Relaxed structures from a DFT study of OH adsorbed on bare TiN(111), ending in Ti

They can include metastable forms and reference structures, such as a clean host or a free molecule. Learned potentials proposed many of the starting structures, and made any amorphous part.

A slab (HN36O13Ti48, net moment 8.5 μB), relaxed in r2SCAN+rVV10 with the first 48 atoms held:
98
Lattice="10.3475 0 0 -5.1737 8.9612 0 0 0 25" pbc="T T F"
O 1.725 0 5
O 6.898 0 5
O -0.862 1.494 5
O 4.311 1.494 5
O 1.725 2.987 5
O 6.898 2.987 5
O -0.862 4.481 5
O 4.311 4.481 5
O -3.449 5.974 5
O 1.725 5.974 5
O -0.862 7.468 5
O 4.311 7.468 5
Ti 3.449 0 5.95
Ti 8.623 0 5.95
Ti 0.862 1.494 5.95
Ti 6.036 1.494 5.95
Ti -1.725 2.987 5.95
Ti 3.449 2.987 5.95
Ti 0.862 4.481 5.95
Ti 6.036 4.481 5.95
Ti -1.725 5.974 5.95
Ti 3.449 5.974 5.95
Ti -4.311 7.468 5.95
Ti 0.862 7.468 5.95
N 0 0 7.17
N 5.174 0 7.17
N 2.587 1.494 7.17
N 7.761 1.494 7.17
N 0 2.987 7.17
N 5.174 2.987 7.17
N -2.587 4.481 7.17
N 2.587 4.481 7.17
N 0 5.974 7.17
N 5.174 5.974 7.17
N -2.587 7.468 7.17
N 2.587 7.468 7.17
Ti 1.725 0 8.389
Ti 6.898 0 8.389
Ti -0.862 1.494 8.389
Ti 4.311 1.494 8.389
Ti 1.725 2.987 8.389
Ti 6.898 2.987 8.389
Ti -0.862 4.481 8.389
Ti 4.311 4.481 8.389
Ti -3.449 5.974 8.389
Ti 1.725 5.974 8.389
Ti -0.862 7.468 8.389
Ti 4.311 7.468 8.389
N 3.45 0.003 9.63
N 8.62 0.004 9.632
N 0.864 1.496 9.63
N 6.035 1.498 9.63
N -1.722 2.988 9.631
N 3.453 2.995 9.633
N 0.866 4.482 9.63
N 6.04 4.486 9.631
N -1.72 5.973 9.632
N 3.451 5.98 9.631
N -4.309 7.471 9.629
N 0.861 7.471 9.631
Ti 5.168 0.002 10.874
Ti 10.337 0.001 10.86
Ti 2.593 1.505 10.861
Ti 7.753 1.495 10.867
Ti 0.005 2.983 10.874
Ti 5.179 2.994 10.869
Ti -2.584 4.475 10.869
Ti 2.59 4.489 10.869
Ti 0.005 5.969 10.868
Ti 5.178 5.982 10.873
Ti -2.581 7.459 10.86
Ti 2.58 7.468 10.869
N 1.727 0.005 12.027
N 6.892 0.005 12.085
N -0.858 1.493 12.086
N 4.309 1.5 12.086
N 1.731 2.988 12.086
N 6.901 2.992 12.101
N -0.855 4.478 12.085
N 4.319 4.494 12.086
N -3.442 5.983 12.085
N 1.727 5.979 12.101
N -0.865 7.471 12.087
N 4.316 7.478 12.085
Ti 3.42 0.011 13.241
Ti 8.611 0.011 13.201
Ti 0.886 1.474 13.24
Ti 6.021 1.497 13.212
Ti -1.703 2.982 13.211
Ti 3.463 3.012 13.201
Ti 0.873 4.47 13.212
Ti 6.049 4.512 13.212
Ti -1.71 5.969 13.201
Ti 3.469 6.001 13.212
Ti -4.288 7.508 13.24
Ti 0.847 7.484 13.211
O 1.73 0.009 14.537
H 1.737 0.011 15.499

A slab (HN36O13Ti48, net moment 6.4 μB), relaxed in r2SCAN+rVV10 with the first 48 atoms held:
98
Lattice="10.3475 0 0 -5.1737 8.9612 0 0 0 25" pbc="T T F"
O 1.725 0 5
O 6.898 0 5
O -0.862 1.494 5
O 4.311 1.494 5
O 1.725 2.987 5
O 6.898 2.987 5
O -0.862 4.481 5
O 4.311 4.481 5
O -3.449 5.974 5
O 1.725 5.974 5
O -0.862 7.468 5
O 4.311 7.468 5
Ti 3.449 0 5.95
Ti 8.623 0 5.95
Ti 0.862 1.494 5.95
Ti 6.036 1.494 5.95
Ti -1.725 2.987 5.95
Ti 3.449 2.987 5.95
Ti 0.862 4.481 5.95
Ti 6.036 4.481 5.95
Ti -1.725 5.974 5.95
Ti 3.449 5.974 5.95
Ti -4.311 7.468 5.95
Ti 0.862 7.468 5.95
N 0 0 7.17
N 5.174 0 7.17
N 2.587 1.494 7.17
N 7.761 1.494 7.17
N 0 2.987 7.17
N 5.174 2.987 7.17
N -2.587 4.481 7.17
N 2.587 4.481 7.17
N 0 5.974 7.17
N 5.174 5.974 7.17
N -2.587 7.468 7.17
N 2.587 7.468 7.17
Ti 1.725 0 8.389
Ti 6.898 0 8.389
Ti -0.862 1.494 8.389
Ti 4.311 1.494 8.389
Ti 1.725 2.987 8.389
Ti 6.898 2.987 8.389
Ti -0.862 4.481 8.389
Ti 4.311 4.481 8.389
Ti -3.449 5.974 8.389
Ti 1.725 5.974 8.389
Ti -0.862 7.468 8.389
Ti 4.311 7.468 8.389
N 3.45 0.003 9.627
N 8.624 0.002 9.626
N 0.865 1.497 9.626
N 6.031 1.497 9.627
N -1.724 2.991 9.626
N 3.449 2.989 9.627
N 0.867 4.481 9.626
N 6.037 4.483 9.628
N -1.724 5.976 9.628
N 3.45 5.977 9.626
N -4.308 7.474 9.626
N 0.863 7.472 9.628
Ti 10.34 0.008 10.853
Ti 2.586 1.494 10.873
Ti 7.755 1.492 10.861
Ti -0.003 2.982 10.858
Ti 5.167 2.998 10.865
Ti -2.589 4.483 10.87
Ti 2.595 4.478 10.868
Ti 0.005 5.97 10.861
Ti 5.181 5.984 10.861
Ti -2.576 7.465 10.864
Ti 2.587 7.474 10.87
Ti -0.008 8.953 10.865
N 1.724 0.002 12.086
N 6.893 0.003 12.074
N -0.862 1.501 12.077
N 4.315 1.5 12.089
N 1.729 3.001 12.085
N 6.901 2.996 12.082
N -0.867 4.489 12.081
N 4.314 4.486 12.081
N -3.443 5.963 12.08
N 1.727 5.983 12.083
N -0.856 7.469 12.079
N 4.306 7.47 12.083
Ti 8.663 0.027 13.2
Ti 6.068 1.496 13.187
Ti -1.701 2.989 13.202
Ti 0.852 4.501 13.192
Ti 6.015 4.479 13.204
Ti -1.727 6.018 13.203
Ti 3.45 5.951 13.198
Ti 0.85 7.501 13.203
Ti 6.022 7.465 13.179
Ti 3.426 0.066 13.281
Ti 0.915 1.507 13.27
Ti 3.403 2.938 13.282
H 5.178 8.944 14.198
O 2.601 1.481 14.327

A slab (HN36O13Ti48, net moment 4.9 μB), relaxed in rev-vdW-DF2 with the first 48 atoms held:
98
Lattice="10.362 0 0 -5.181 8.9737 0 0 0 25.035" pbc="T T F"
O 1.727 0 5.007
O 6.908 0 5.007
O -0.863 1.496 5.007
O 4.317 1.496 5.007
O 1.727 2.991 5.007
O 6.908 2.991 5.007
O -0.863 4.487 5.007
O 4.317 4.487 5.007
O -3.454 5.982 5.007
O 1.727 5.982 5.007
O -0.863 7.479 5.007
O 4.317 7.479 5.007
Ti 3.454 0 5.958
Ti 8.635 0 5.958
Ti 0.863 1.496 5.958
Ti 6.045 1.496 5.958
Ti -1.727 2.991 5.958
Ti 3.454 2.991 5.958
Ti 0.863 4.487 5.958
Ti 6.045 4.487 5.958
Ti -1.727 5.982 5.958
Ti 3.454 5.982 5.958
Ti -4.317 7.479 5.958
Ti 0.863 7.479 5.958
N 0 0 7.18
N 5.181 0 7.18
N 2.591 1.496 7.18
N 7.772 1.496 7.18
N 0 2.991 7.18
N 5.181 2.991 7.18
N -2.591 4.487 7.18
N 2.591 4.487 7.18
N 0 5.982 7.18
N 5.181 5.982 7.18
N -2.591 7.479 7.18
N 2.591 7.479 7.18
Ti 1.727 0 8.401
Ti 6.908 0 8.401
Ti -0.863 1.496 8.401
Ti 4.317 1.496 8.401
Ti 1.727 2.991 8.401
Ti 6.908 2.991 8.401
Ti -0.863 4.487 8.401
Ti 4.317 4.487 8.401
Ti -3.454 5.982 8.401
Ti 1.727 5.982 8.401
Ti -0.863 7.479 8.401
Ti 4.317 7.479 8.401
N 3.456 0.002 9.64
N 8.637 0.002 9.639
N 0.864 1.498 9.64
N 6.045 1.499 9.64
N -1.725 2.995 9.64
N 3.456 2.995 9.639
N 0.866 4.489 9.64
N 6.045 4.492 9.643
N -1.726 5.986 9.639
N 3.458 5.986 9.643
N -4.317 7.479 9.644
N 0.866 7.482 9.64
Ti 0.004 -0.001 10.88
Ti 5.182 0.002 10.882
Ti 2.591 1.497 10.876
Ti 7.773 1.496 10.873
Ti 0 2.993 10.881
Ti 5.185 2.995 10.879
Ti 2.591 4.492 10.879
Ti 7.769 4.487 10.879
Ti -0.001 5.984 10.873
Ti 5.181 5.982 10.884
Ti -2.594 7.481 10.88
Ti 2.592 7.476 10.879
N 1.734 0.013 12.108
N 6.907 0.007 12.107
N -0.861 1.504 12.107
N 4.319 1.495 12.107
N 1.726 2.993 12.107
N 6.916 2.987 12.107
N -0.857 4.49 12.107
N 4.316 4.484 12.118
N -3.444 5.987 12.118
N 1.719 5.987 12.107
N -0.858 7.485 12.107
N 4.317 7.49 12.118
Ti 8.624 0.033 13.204
Ti 0.864 1.491 13.214
Ti 6.045 1.519 13.214
Ti -1.732 3.01 13.212
Ti 3.445 2.976 13.204
Ti 0.883 4.498 13.214
Ti 6.04 4.514 13.235
Ti -1.693 5.989 13.204
Ti 3.479 5.992 13.235
Ti 0.882 7.483 13.213
Ti 6.039 7.469 13.235
Ti -1.732 8.972 13.215
O 5.183 5.987 14.519
H 5.182 5.984 15.49

A slab (HN36O13Ti48, net moment 4.5 μB), relaxed in vdW-DF2 with the first 48 atoms held:
98
Lattice="10.6041 0 0 -5.3021 9.1834 0 0 0 25.62" pbc="T T F"
O 1.768 0 5.124
O 7.069 0 5.124
O -0.883 1.531 5.124
O 4.418 1.531 5.124
O 1.768 3.061 5.124
O 7.069 3.061 5.124
O -0.883 4.592 5.124
O 4.418 4.592 5.124
O -3.535 6.122 5.124
O 1.768 6.122 5.124
O -0.883 7.653 5.124
O 4.418 7.653 5.124
Ti 3.534 0 6.098
Ti 8.837 0 6.098
Ti 0.883 1.531 6.098
Ti 6.186 1.531 6.098
Ti -1.768 3.061 6.098
Ti 3.534 3.061 6.098
Ti 0.883 4.592 6.098
Ti 6.186 4.592 6.098
Ti -1.768 6.122 6.098
Ti 3.534 6.122 6.098
Ti -4.418 7.653 6.098
Ti 0.883 7.653 6.098
N 0 0 7.348
N 5.302 0 7.348
N 2.651 1.531 7.348
N 7.953 1.531 7.348
N 0 3.061 7.348
N 5.302 3.061 7.348
N -2.651 4.592 7.348
N 2.651 4.592 7.348
N 0 6.122 7.348
N 5.302 6.122 7.348
N -2.651 7.653 7.348
N 2.651 7.653 7.348
Ti 1.768 0 8.597
Ti 7.069 0 8.597
Ti -0.883 1.531 8.597
Ti 4.418 1.531 8.597
Ti 1.768 3.061 8.597
Ti 7.069 3.061 8.597
Ti -0.883 4.592 8.597
Ti 4.418 4.592 8.597
Ti -3.535 6.122 8.597
Ti 1.768 6.122 8.597
Ti -0.883 7.653 8.597
Ti 4.418 7.653 8.597
N 3.536 0.001 9.861
N 8.838 0.002 9.86
N 0.884 1.532 9.861
N 6.186 1.534 9.861
N -1.766 3.065 9.861
N 3.536 3.064 9.86
N 0.886 4.593 9.861
N 6.185 4.597 9.866
N -1.767 6.125 9.86
N 3.539 6.125 9.866
N -4.419 7.652 9.866
N 0.886 7.656 9.861
Ti 5.303 0.001 11.134
Ti 2.65 1.53 11.127
Ti 7.953 1.531 11.125
Ti 0 3.062 11.133
Ti 5.306 3.065 11.129
Ti 2.652 4.597 11.129
Ti 7.948 4.591 11.129
Ti 0 6.123 11.125
Ti 5.301 6.121 11.143
Ti 2.653 7.649 11.129
Ti -2.656 7.654 11.13
Ti -5.299 9.18 11.13
N 1.775 0.014 12.386
N 7.067 0.006 12.389
N -0.882 1.538 12.389
N 4.42 1.528 12.389
N 1.765 3.061 12.389
N 7.077 3.053 12.385
N -0.877 4.593 12.389
N 4.417 4.59 12.407
N -3.528 6.126 12.406
N 1.756 6.125 12.385
N -0.878 7.658 12.389
N 4.418 7.66 12.406
Ti 8.824 0.034 13.509
Ti 0.882 1.522 13.522
Ti 6.183 1.555 13.523
Ti 3.524 3.043 13.508
Ti -1.775 3.082 13.521
Ti 0.906 4.602 13.522
Ti 6.19 4.601 13.55
Ti -1.732 6.128 13.509
Ti 3.54 6.13 13.55
Ti -4.415 7.659 13.548
Ti 0.905 7.657 13.521
Ti -1.774 9.178 13.523
O 5.304 6.126 14.835
H 5.303 6.125 15.803

A slab (HN36O13Ti48, net moment 6.2 μB), relaxed in RPBE with the first 48 atoms held:
98
Lattice="10.4686 0 0 -5.2343 9.066 0 0 0 25.2925" pbc="T T F"
O 1.745 0 5.059
O 6.979 0 5.059
O -0.872 1.512 5.059
O 4.361 1.512 5.059
O 1.745 3.022 5.059
O 6.979 3.022 5.059
O -0.872 4.533 5.059
O 4.361 4.533 5.059
O -3.489 6.044 5.059
O 1.745 6.044 5.059
O -0.872 7.555 5.059
O 4.361 7.555 5.059
Ti 3.489 0 6.02
Ti 8.724 0 6.02
Ti 0.872 1.512 6.02
Ti 6.107 1.512 6.02
Ti -1.745 3.022 6.02
Ti 3.489 3.022 6.02
Ti 0.872 4.533 6.02
Ti 6.107 4.533 6.02
Ti -1.745 6.044 6.02
Ti 3.489 6.044 6.02
Ti -4.361 7.555 6.02
Ti 0.872 7.555 6.02
N 0 0 7.254
N 5.234 0 7.254
N 2.617 1.512 7.254
N 7.852 1.512 7.254
N 0 3.022 7.254
N 5.234 3.022 7.254
N -2.617 4.533 7.254
N 2.617 4.533 7.254
N 0 6.044 7.254
N 5.234 6.044 7.254
N -2.617 7.555 7.254
N 2.617 7.555 7.254
Ti 1.745 0 8.487
Ti 6.979 0 8.487
Ti -0.872 1.512 8.487
Ti 4.361 1.512 8.487
Ti 1.745 3.022 8.487
Ti 6.979 3.022 8.487
Ti -0.872 4.533 8.487
Ti 4.361 4.533 8.487
Ti -3.489 6.044 8.487
Ti 1.745 6.044 8.487
Ti -0.872 7.555 8.487
Ti 4.361 7.555 8.487
N 3.491 0.002 9.74
N 8.726 0.003 9.738
N 0.873 1.513 9.74
N 6.107 1.515 9.74
N -1.743 3.027 9.739
N 3.492 3.025 9.739
N 0.875 4.536 9.74
N 6.107 4.539 9.743
N -1.743 6.048 9.738
N 3.494 6.048 9.743
N -4.361 7.556 9.744
N 0.875 7.559 9.74
Ti 5.236 0.002 10.996
Ti 2.617 1.511 10.989
Ti 7.852 1.512 10.987
Ti 0 3.024 10.995
Ti 5.239 3.026 10.992
Ti 2.618 4.54 10.993
Ti 7.848 4.533 10.992
Ti 0.001 6.045 10.987
Ti 5.234 6.044 10.998
Ti -2.621 7.558 10.993
Ti 2.619 7.552 10.992
Ti -5.23 9.064 10.993
N 1.752 0.014 12.23
N 6.978 0.008 12.231
N -0.87 1.521 12.231
N 4.364 1.511 12.231
N 1.743 3.024 12.231
N 6.987 3.018 12.229
N -0.865 4.536 12.231
N 4.361 4.532 12.248
N -3.48 6.05 12.248
N 1.737 6.049 12.229
N -0.866 7.563 12.231
N 4.362 7.566 12.248
Ti 3.485 -0.001 13.349
Ti 8.712 0.036 13.337
Ti 0.873 1.507 13.349
Ti 6.108 1.536 13.348
Ti -1.75 3.043 13.346
Ti 3.48 3.006 13.337
Ti 0.893 4.546 13.348
Ti -1.708 6.052 13.337
Ti 0.893 7.56 13.347
Ti 6.106 4.555 13.366
Ti 3.509 6.054 13.366
Ti 6.106 7.553 13.366
O 5.237 6.049 14.673
H 5.235 6.046 15.641

A slab (HN36O13Ti48, net moment 3 μB), relaxed in rev-vdW-DF2 with the first 48 atoms held:
98
Lattice="10.362 0 0 -5.181 8.9737 0 0 0 25.035" pbc="T T F"
O 1.727 0 5.007
O 6.908 0 5.007
O -0.863 1.496 5.007
O 4.317 1.496 5.007
O 1.727 2.991 5.007
O 6.908 2.991 5.007
O -0.863 4.487 5.007
O 4.317 4.487 5.007
O -3.454 5.982 5.007
O 1.727 5.982 5.007
O -0.863 7.479 5.007
O 4.317 7.479 5.007
Ti 3.454 0 5.958
Ti 8.635 0 5.958
Ti 0.863 1.496 5.958
Ti 6.045 1.496 5.958
Ti -1.727 2.991 5.958
Ti 3.454 2.991 5.958
Ti 0.863 4.487 5.958
Ti 6.045 4.487 5.958
Ti -1.727 5.982 5.958
Ti 3.454 5.982 5.958
Ti -4.317 7.479 5.958
Ti 0.863 7.479 5.958
N 0 0 7.18
N 5.181 0 7.18
N 2.591 1.496 7.18
N 7.772 1.496 7.18
N 0 2.991 7.18
N 5.181 2.991 7.18
N -2.591 4.487 7.18
N 2.591 4.487 7.18
N 0 5.982 7.18
N 5.181 5.982 7.18
N -2.591 7.479 7.18
N 2.591 7.479 7.18
Ti 1.727 0 8.401
Ti 6.908 0 8.401
Ti -0.863 1.496 8.401
Ti 4.317 1.496 8.401
Ti 1.727 2.991 8.401
Ti 6.908 2.991 8.401
Ti -0.863 4.487 8.401
Ti 4.317 4.487 8.401
Ti -3.454 5.982 8.401
Ti 1.727 5.982 8.401
Ti -0.863 7.479 8.401
Ti 4.317 7.479 8.401
N 3.454 0.004 9.639
N 8.637 0.002 9.638
N 0.867 1.5 9.638
N 6.041 1.498 9.639
N -1.726 2.993 9.638
N 3.454 2.992 9.639
N 0.869 4.487 9.638
N 6.045 4.488 9.639
N -1.726 5.985 9.638
N 3.455 5.985 9.638
N -4.314 7.483 9.638
N 0.864 7.482 9.639
Ti -0.005 0.009 10.867
Ti 2.59 1.499 10.888
Ti 7.766 1.494 10.873
Ti -0.003 2.987 10.872
Ti 5.177 2.999 10.878
Ti 2.599 4.485 10.881
Ti 7.771 4.487 10.879
Ti 0.006 5.978 10.871
Ti 5.19 5.992 10.873
Ti -2.582 7.476 10.879
Ti 2.591 7.485 10.882
Ti -0.008 8.965 10.878
N 6.903 0.001 12.104
N -0.864 1.506 12.109
N 4.325 1.501 12.106
N 1.728 3.007 12.107
N 6.91 2.999 12.107
N -0.867 4.495 12.106
N 4.321 4.492 12.114
N -3.447 5.972 12.107
N 1.73 5.989 12.107
N -0.857 7.477 12.114
N 4.313 7.477 12.104
N -3.453 8.971 12.101
Ti 8.678 0.018 13.208
Ti 6.077 1.499 13.194
Ti -1.711 2.997 13.203
Ti 0.854 4.51 13.195
Ti 6.027 4.483 13.206
Ti -1.73 6.012 13.201
Ti 3.451 5.964 13.204
Ti 0.855 7.5 13.206
Ti 6.024 7.48 13.191
Ti 3.425 0.076 13.291
Ti 0.927 1.49 13.278
Ti 3.405 2.928 13.293
H 5.181 8.95 14.227
O 2.615 1.486 14.371

A slab (HN36O13Ti48, net moment 2.6 μB), relaxed in vdW-DF2 with the first 48 atoms held:
98
Lattice="10.6041 0 0 -5.3021 9.1834 0 0 0 25.62" pbc="T T F"
O 1.768 0 5.124
O 7.069 0 5.124
O -0.883 1.531 5.124
O 4.418 1.531 5.124
O 1.768 3.061 5.124
O 7.069 3.061 5.124
O -0.883 4.592 5.124
O 4.418 4.592 5.124
O -3.535 6.122 5.124
O 1.768 6.122 5.124
O -0.883 7.653 5.124
O 4.418 7.653 5.124
Ti 3.534 0 6.098
Ti 8.837 0 6.098
Ti 0.883 1.531 6.098
Ti 6.186 1.531 6.098
Ti -1.768 3.061 6.098
Ti 3.534 3.061 6.098
Ti 0.883 4.592 6.098
Ti 6.186 4.592 6.098
Ti -1.768 6.122 6.098
Ti 3.534 6.122 6.098
Ti -4.418 7.653 6.098
Ti 0.883 7.653 6.098
N 0 0 7.348
N 5.302 0 7.348
N 2.651 1.531 7.348
N 7.953 1.531 7.348
N 0 3.061 7.348
N 5.302 3.061 7.348
N -2.651 4.592 7.348
N 2.651 4.592 7.348
N 0 6.122 7.348
N 5.302 6.122 7.348
N -2.651 7.653 7.348
N 2.651 7.653 7.348
Ti 1.768 0 8.597
Ti 7.069 0 8.597
Ti -0.883 1.531 8.597
Ti 4.418 1.531 8.597
Ti 1.768 3.061 8.597
Ti 7.069 3.061 8.597
Ti -0.883 4.592 8.597
Ti 4.418 4.592 8.597
Ti -3.535 6.122 8.597
Ti 1.768 6.122 8.597
Ti -0.883 7.653 8.597
Ti 4.418 7.653 8.597
N 3.535 0.004 9.862
N 8.839 0.002 9.861
N 0.887 1.534 9.861
N 6.182 1.532 9.861
N -1.767 3.063 9.86
N 3.534 3.061 9.862
N 0.888 4.59 9.86
N 6.186 4.592 9.861
N -1.767 6.125 9.86
N 3.535 6.123 9.86
N -4.415 7.659 9.86
N 0.884 7.656 9.861
Ti -0.006 0.01 11.116
Ti 2.651 1.533 11.146
Ti 7.947 1.527 11.123
Ti -0.005 3.055 11.12
Ti 5.297 3.07 11.128
Ti 2.66 4.587 11.132
Ti 7.95 4.593 11.133
Ti 0.007 6.114 11.121
Ti 5.312 6.135 11.122
Ti -2.641 7.652 11.128
Ti 2.652 7.658 11.135
Ti -0.009 9.172 11.128
N 7.063 -0.001 12.386
N -0.886 1.54 12.391
N 4.426 1.535 12.387
N 1.769 3.076 12.39
N 7.071 3.069 12.39
N -0.889 4.599 12.39
N 4.422 4.597 12.392
N -3.528 6.111 12.391
N 1.769 6.129 12.39
N -0.877 7.651 12.394
N 4.412 7.651 12.39
N -3.534 9.18 12.382
Ti 8.878 0.02 13.518
Ti 6.22 1.533 13.499
Ti -1.746 3.065 13.51
Ti 0.873 4.613 13.499
Ti 6.16 4.584 13.514
Ti 3.528 6.092 13.51
Ti -1.773 6.161 13.508
Ti 6.167 7.65 13.497
Ti 0.869 7.679 13.514
Ti 3.51 0.073 13.615
Ti 0.942 1.533 13.598
Ti 3.49 3.003 13.619
H 5.303 9.156 14.518
O 2.674 1.52 14.683

A slab (HN36O13Ti48, net moment 4.5 μB), relaxed in RPBE with the first 48 atoms held:
98
Lattice="10.4686 0 0 -5.2343 9.066 0 0 0 25.2925" pbc="T T F"
O 1.745 0 5.059
O 6.979 0 5.059
O -0.872 1.512 5.059
O 4.361 1.512 5.059
O 1.745 3.022 5.059
O 6.979 3.022 5.059
O -0.872 4.533 5.059
O 4.361 4.533 5.059
O -3.489 6.044 5.059
O 1.745 6.044 5.059
O -0.872 7.555 5.059
O 4.361 7.555 5.059
Ti 3.489 0 6.02
Ti 8.724 0 6.02
Ti 0.872 1.512 6.02
Ti 6.107 1.512 6.02
Ti -1.745 3.022 6.02
Ti 3.489 3.022 6.02
Ti 0.872 4.533 6.02
Ti 6.107 4.533 6.02
Ti -1.745 6.044 6.02
Ti 3.489 6.044 6.02
Ti -4.361 7.555 6.02
Ti 0.872 7.555 6.02
N 0 0 7.254
N 5.234 0 7.254
N 2.617 1.512 7.254
N 7.852 1.512 7.254
N 0 3.022 7.254
N 5.234 3.022 7.254
N -2.617 4.533 7.254
N 2.617 4.533 7.254
N 0 6.044 7.254
N 5.234 6.044 7.254
N -2.617 7.555 7.254
N 2.617 7.555 7.254
Ti 1.745 0 8.487
Ti 6.979 0 8.487
Ti -0.872 1.512 8.487
Ti 4.361 1.512 8.487
Ti 1.745 3.022 8.487
Ti 6.979 3.022 8.487
Ti -0.872 4.533 8.487
Ti 4.361 4.533 8.487
Ti -3.489 6.044 8.487
Ti 1.745 6.044 8.487
Ti -0.872 7.555 8.487
Ti 4.361 7.555 8.487
N 3.49 0.004 9.739
N 8.726 0.003 9.737
N 0.876 1.515 9.738
N 6.103 1.514 9.738
N -1.744 3.025 9.738
N 3.49 3.023 9.739
N 0.878 4.533 9.737
N 6.108 4.534 9.739
N -1.744 6.047 9.738
N 3.49 6.046 9.737
N -4.358 7.561 9.736
N 0.873 7.559 9.739
Ti -0.006 0.01 10.979
Ti 2.617 1.514 11.002
Ti 7.845 1.509 10.985
Ti -0.002 3.016 10.985
Ti 5.229 3.032 10.992
Ti 2.627 4.53 10.995
Ti 7.85 4.534 10.994
Ti 0.007 6.038 10.984
Ti 5.244 6.055 10.985
Ti -2.606 7.553 10.992
Ti 2.618 7.562 10.996
Ti -0.008 9.056 10.991
N 6.974 0.001 12.227
N -0.873 1.521 12.231
N 4.371 1.517 12.235
N 1.746 3.038 12.234
N 6.981 3.031 12.232
N -0.876 4.542 12.231
N 4.365 4.539 12.236
N -3.482 6.034 12.23
N 1.748 6.051 12.231
N -0.865 7.554 12.235
N 4.357 7.554 12.227
N -3.488 9.064 12.23
Ti 8.77 0.02 13.34
Ti 6.145 1.514 13.326
Ti -1.724 3.028 13.338
Ti 6.087 4.531 13.341
Ti 0.861 4.559 13.329
Ti 3.487 6.023 13.338
Ti -1.748 6.08 13.337
Ti 0.863 7.581 13.34
Ti 6.085 7.556 13.321
Ti 3.459 0.081 13.427
Ti 0.938 1.508 13.412
Ti 3.436 2.955 13.428
H 5.232 9.041 14.368
O 2.646 1.501 14.518
